Relaxed structures: Fd-3m Ge(110) on Fm-3m Li3Sb(110)

4 cells of Ge(110) on 3 of Li3Sb(110), with [1-10] along [1-1-2]; the film is strained by −0.1% and −0.1% in the plane and +0.2% along its normal. The learned potential PET-MAD placed the film on the substrate, for up to three pairs of terminations. DFT then relaxed up to 6 Å on each side of the interface, with the rest of the substrate held and the rest of the film rigid, and the same atoms of each slab alone.

The interface (Ge88H8Li90Sb30), relaxed in r2SCAN+rVV10:
216
Lattice="4.6144 6.5257 0 -9.2287 6.5257 0 0 0 57.6" pbc="T T F"
Li 0.006 1.407 6.688
Li -4.608 5.12 6.695
Li 0.006 5.12 6.695
Sb -6.916 6.53 6.748
Sb -2.302 6.53 6.748
Sb 2.312 6.53 6.748
Li -4.608 7.933 6.688
Li 0.006 7.933 6.688
Li -4.608 11.645 6.695
Li -2.3 3.261 7.017
Li -6.914 9.786 7.017
Li -2.3 9.786 7.017
Sb -4.613 3.265 8.921
Sb 0.001 3.265 8.921
Sb -4.613 9.79 8.921
Li -6.921 4.956 9.047
Li -2.307 4.956 9.047
Li 2.308 4.956 9.047
Li -4.617 6.526 9.03
Li -0.003 6.526 9.03
Li 4.611 6.526 9.03
Li -6.92 8.098 9.048
Li -2.306 8.098 9.048
Li 2.308 8.098 9.048
Li 0 1.631 11.313
Li -2.307 3.263 11.313
Li 2.307 3.263 11.313
Li -4.614 4.894 11.313
Li 0 4.894 11.313
Sb -6.921 6.526 11.313
Sb -2.307 6.526 11.313
Sb 2.307 6.526 11.313
Li -4.614 8.157 11.313
Li 0 8.157 11.313
Li -2.307 9.789 11.313
Li -4.614 11.42 11.313
Li 0 0 13.62
Li -2.307 1.631 13.62
Sb -4.614 3.263 13.62
Sb 0 3.263 13.62
Li -6.921 4.894 13.62
Li -2.307 4.894 13.62
Li 2.307 4.894 13.62
Li -4.614 6.526 13.62
Li 0 6.526 13.62
Li -6.921 8.157 13.62
Li -2.307 8.157 13.62
Sb -4.614 9.789 13.62
Li 0 1.631 15.928
Li -2.307 3.263 15.928
Li 2.307 3.263 15.928
Li -4.614 4.894 15.928
Li 0 4.894 15.928
Sb -6.921 6.526 15.928
Sb -2.307 6.526 15.928
Sb 2.307 6.526 15.928
Li -4.614 8.157 15.928
Li 0 8.157 15.928
Li -2.307 9.789 15.928
Li -4.614 11.42 15.928
Li 0 0 18.235
Li -2.307 1.631 18.235
Sb -4.614 3.263 18.235
Sb 0 3.263 18.235
Li -6.921 4.894 18.235
Li -2.307 4.894 18.235
Li 2.307 4.894 18.235
Li -4.614 6.526 18.235
Li 0 6.526 18.235
Li -6.921 8.157 18.235
Li -2.307 8.157 18.235
Sb -4.614 9.789 18.235
Li 0 1.631 20.542
Li -2.307 3.263 20.542
Li 2.307 3.263 20.542
Li -4.614 4.894 20.542
Li 0 4.894 20.542
Sb -6.921 6.526 20.542
Sb -2.307 6.526 20.542
Sb 2.307 6.526 20.542
Li -4.614 8.157 20.542
Li 0 8.157 20.542
Li -2.307 9.789 20.542
Li -4.614 11.42 20.542
Li 0 0 22.849
Li -2.307 1.631 22.849
Sb -4.614 3.263 22.849
Sb 0 3.263 22.849
Li -6.921 4.894 22.849
Li -2.307 4.894 22.849
Li 2.307 4.894 22.849
Li -4.614 6.526 22.849
Li 0 6.526 22.849
Li -6.921 8.157 22.849
Li -2.307 8.157 22.849
Sb -4.614 9.789 22.849
Li -0.023 1.725 25.078
Li -2.544 3.214 25.131
Li 0.032 4.801 25.079
Sb -2.211 6.45 25.075
Sb -7.007 6.601 25.076
Li -0.029 8.093 25.128
Li -6.673 9.839 25.139
Li -4.577 11.487 25.127
Li -4.659 5.092 25.165
Li -4.559 7.959 25.165
Li -2.303 9.793 25.246
Sb 2.312 6.527 25.255
Li -0.045 0.336 27.173
Sb -4.74 3.388 27.209
Li 0.054 6.193 27.175
Sb -4.475 9.665 27.205
Li -2.477 4.927 27.351
Li -6.732 8.12 27.354
Li -6.971 5.011 27.483
Li -2.246 8.042 27.479
Sb 0.01 3.263 27.792
Li 2.464 5.006 27.932
Li 2.157 8.06 27.91
Li -4.602 6.519 28.322
Ge 4.357 6.226 29.613
Ge -2.168 6.306 29.564
Ge -7.023 6.746 29.568
Ge 0.297 6.825 29.613
Ge 0.346 9.296 29.753
Ge -4.923 10.281 29.753
Ge -1.984 3.842 29.854
Ge -7.207 9.21 29.858
Ge -5.774 6.157 31.623
Ge -3.412 6.896 31.622
Ge -3.461 9.351 31.578
Ge -1.113 10.227 31.579
Ge 1.177 6.122 31.765
Ge 3.477 6.931 31.763
Ge -1.106 2.847 31.882
Ge 1.143 3.681 31.883
Ge -2.32 6.143 33.696
Ge -6.868 6.911 33.696
Ge -0.008 6.936 33.721
Ge -0.049 9.387 33.667
Ge -4.524 10.193 33.666
Ge -4.567 12.644 33.72
Ge -2.367 3.702 33.762
Ge -6.822 9.352 33.762
Ge -1.134 2.858 35.713
Ge 1.175 3.672 35.713
Ge -5.748 6.121 35.713
Ge 1.173 6.121 35.713
Ge -3.44 6.934 35.713
Ge 3.482 6.934 35.713
Ge -3.441 9.384 35.713
Ge -1.133 10.197 35.713
Ge -2.286 3.672 37.718
Ge -2.288 6.121 37.718
Ge -6.901 6.934 37.718
Ge 0.021 6.934 37.718
Ge -6.902 9.384 37.718
Ge 0.02 9.384 37.718
Ge -4.593 10.197 37.718
Ge -4.595 12.646 37.718
Ge -1.134 2.858 39.723
Ge 1.175 3.672 39.723
Ge -5.748 6.121 39.723
Ge 1.173 6.121 39.723
Ge -3.44 6.934 39.723
Ge 3.482 6.934 39.723
Ge -3.441 9.384 39.723
Ge -1.133 10.197 39.723
Ge -2.286 3.672 41.728
Ge -2.288 6.121 41.729
Ge -6.901 6.934 41.728
Ge 0.021 6.934 41.728
Ge -6.902 9.384 41.729
Ge 0.02 9.384 41.729
Ge -4.593 10.197 41.728
Ge -4.595 12.646 41.729
Ge -1.134 2.858 43.734
Ge 1.175 3.672 43.733
Ge -5.748 6.121 43.734
Ge 1.173 6.121 43.734
Ge -3.44 6.934 43.733
Ge 3.482 6.934 43.733
Ge -3.441 9.384 43.734
Ge -1.133 10.197 43.733
Ge -2.285 3.67 45.737
Ge -2.289 6.121 45.737
Ge -6.9 6.933 45.737
Ge 0.022 6.933 45.737
Ge -6.904 9.384 45.737
Ge 0.018 9.384 45.737
Ge -4.592 10.195 45.737
Ge -4.596 12.647 45.737
Ge -1.133 2.857 47.742
Ge 1.174 3.671 47.742
Ge -5.748 6.12 47.742
Ge 1.174 6.12 47.742
Ge -3.44 6.934 47.742
Ge 3.482 6.934 47.742
Ge -3.441 9.382 47.742
Ge -1.133 10.197 47.742
Ge -2.303 3.68 49.717
Ge -2.275 6.108 49.718
Ge -6.917 6.943 49.717
Ge 0.005 6.943 49.717
Ge -6.89 9.371 49.718
Ge 0.032 9.371 49.718
Ge -4.61 10.206 49.717
Ge -4.582 12.634 49.718
H -1.561 3.158 50.961
H 1.595 3.366 50.96
H -6.175 6.42 50.961
H 0.746 6.42 50.961
H -3.02 6.629 50.96
H 3.902 6.629 50.96
H -3.868 9.683 50.961
H -0.712 9.892 50.96

The strained slab of Fd-3m Ge(110) alone (Ge88H8), relaxed in r2SCAN+rVV10:
96
Lattice="4.6144 6.5257 0 -9.2287 6.5257 0 0 0 35.84" pbc="T T F"
Ge 2.117 3.006 7.134
Ge -2.497 6.269 7.135
Ge 4.425 6.269 7.134
Ge -0.19 9.532 7.135
Ge -2.643 3.925 7.909
Ge -7.258 7.188 7.909
Ge -0.336 7.188 7.91
Ge -4.951 10.451 7.91
Ge 1.203 3.657 9.41
Ge -3.412 6.92 9.41
Ge 3.51 6.92 9.41
Ge -1.105 10.183 9.41
Ge -1.123 2.854 9.461
Ge -5.738 6.117 9.461
Ge 1.184 6.117 9.462
Ge -3.431 9.38 9.462
Ge -2.288 3.681 11.487
Ge -2.297 6.134 11.46
Ge -6.903 6.944 11.487
Ge 0.018 6.944 11.487
Ge -6.911 9.396 11.46
Ge 0.011 9.397 11.46
Ge -4.596 10.207 11.487
Ge -4.604 12.659 11.46
Ge -1.127 2.863 13.485
Ge 1.182 3.676 13.485
Ge -5.741 6.126 13.485
Ge 1.181 6.126 13.485
Ge -3.432 6.939 13.485
Ge 3.489 6.939 13.485
Ge -3.434 9.389 13.485
Ge -1.125 10.202 13.485
Ge -2.279 3.676 15.49
Ge -2.28 6.126 15.49
Ge -6.893 6.939 15.49
Ge 0.028 6.939 15.49
Ge -6.895 9.389 15.49
Ge 0.027 9.388 15.49
Ge -4.586 10.202 15.49
Ge -4.587 12.651 15.49
Ge -1.127 2.863 17.495
Ge 1.182 3.676 17.495
Ge -5.741 6.126 17.495
Ge 1.181 6.126 17.495
Ge -3.432 6.939 17.495
Ge 3.489 6.939 17.495
Ge -3.434 9.389 17.495
Ge -1.125 10.202 17.495
Ge -2.279 3.676 19.5
Ge -2.28 6.126 19.5
Ge -6.893 6.939 19.5
Ge 0.028 6.939 19.5
Ge -6.895 9.389 19.5
Ge 0.027 9.388 19.5
Ge -4.586 10.202 19.5
Ge -4.587 12.651 19.5
Ge -1.127 2.863 21.506
Ge 1.182 3.676 21.505
Ge -5.741 6.126 21.506
Ge 1.181 6.126 21.506
Ge -3.432 6.939 21.505
Ge 3.489 6.939 21.505
Ge -3.434 9.389 21.506
Ge -1.125 10.202 21.505
Ge -2.278 3.675 23.509
Ge -2.282 6.126 23.509
Ge -6.892 6.938 23.509
Ge 0.03 6.937 23.509
Ge -6.896 9.389 23.509
Ge 0.026 9.389 23.509
Ge -4.585 10.2 23.509
Ge -4.589 12.652 23.509
Ge -1.126 2.862 25.514
Ge 1.182 3.676 25.514
Ge -5.74 6.125 25.514
Ge 1.181 6.124 25.514
Ge -3.433 6.939 25.514
Ge 3.489 6.939 25.514
Ge -3.433 9.387 25.514
Ge -1.125 10.202 25.514
Ge -2.295 3.685 27.489
Ge -2.268 6.113 27.489
Ge -6.909 6.948 27.489
Ge 0.012 6.948 27.489
Ge -6.882 9.376 27.489
Ge 0.039 9.376 27.489
Ge -4.602 10.211 27.489
Ge -4.575 12.639 27.489
H -1.553 3.163 28.733
H 1.602 3.371 28.732
H -6.168 6.425 28.733
H 0.754 6.425 28.733
H -3.012 6.634 28.732
H 3.91 6.634 28.732
H -3.86 9.688 28.733
H -0.705 9.897 28.732
